Relaxed point defects in W5N8 (P63/mmc)

Each is one defect in a periodic cell, named by the atoms that it adds and removes. Nearby atoms may have rearranged, and its site needn't be the most stable one. Unless it was free, the lattice is the bulk crystal's, which may come from another functional.

One interstitial H atom (HN48W30, net moment 0.7 μB), relaxed in r2SCAN with the lattice free:
79
Lattice="0 0 9.9889 8.6719 5.0067 0 -8.6719 5.0067 0" pbc="T T T"
W -2.888 5.005 0.05
W 2.873 5.039 0.05
W 8.635 5.005 0.05
N 1.378 0.815 1.257
N -5.798 3.349 1.287
N -0.016 3.347 1.287
N 5.763 3.347 1.287
N -2.902 3.396 1.274
N 2.874 3.406 1.257
N -4.302 5.821 1.257
N -1.501 5.821 1.274
N 1.473 5.832 1.274
N 4.274 5.832 1.274
N 7.248 5.821 1.274
N -0.023 8.402 1.274
W -2.908 1.678 2.523
W 2.874 1.678 2.491
W -0.014 1.772 2.518
W -7.162 4.138 2.518
W -4.435 4.138 2.518
W -1.381 4.134 2.531
W 1.349 4.133 2.518
W 4.398 4.133 2.518
W 7.128 4.134 2.531
W -0.017 6.685 2.523
W -2.91 6.778 2.518
W 2.874 6.78 2.531
N -1.409 0.813 3.768
N 1.375 0.813 3.75
N -0.01 3.343 3.753
N 5.757 3.343 3.753
N -5.798 3.355 3.753
N -2.908 3.409 3.768
N 2.874 3.408 3.75
N -4.3 5.82 3.75
N -1.516 5.82 3.768
N 1.482 5.82 3.768
N 4.265 5.82 3.768
N -0.017 8.416 3.768
W -2.883 5.002 5.046
W 2.874 5.045 5.046
W 8.63 5.002 5.046
H 2.874 1.678 5.262
N -0.013 1.628 6.263
N -2.908 1.678 6.288
N 2.874 1.678 6.277
N -7.285 4.211 6.263
N -4.312 4.211 6.263
N -1.495 4.201 6.252
N 1.474 4.203 6.263
N 4.273 4.203 6.263
N 7.242 4.201 6.252
N -2.912 6.635 6.263
N 2.874 6.647 6.252
N -0.017 6.685 6.288
W 1.462 0.863 7.536
W -2.905 3.263 7.515
W -0.014 3.346 7.512
W 2.874 3.309 7.536
W 5.761 3.346 7.512
W -5.798 3.35 7.512
W -4.387 5.87 7.536
W -1.388 5.891 7.515
W 1.356 5.895 7.515
W 4.391 5.895 7.515
W 7.135 5.891 7.515
W -0.019 8.269 7.515
N 2.874 1.678 8.649
N -2.908 1.678 8.737
N -0.017 6.685 8.737
N -0.026 1.616 8.766
N -4.294 4.205 8.766
N -1.506 4.207 8.759
N 1.478 4.221 8.766
N 4.269 4.221 8.766
N 7.253 4.207 8.759
N -2.899 6.622 8.766
N 2.874 6.635 8.759
N 1.369 9.212 8.766
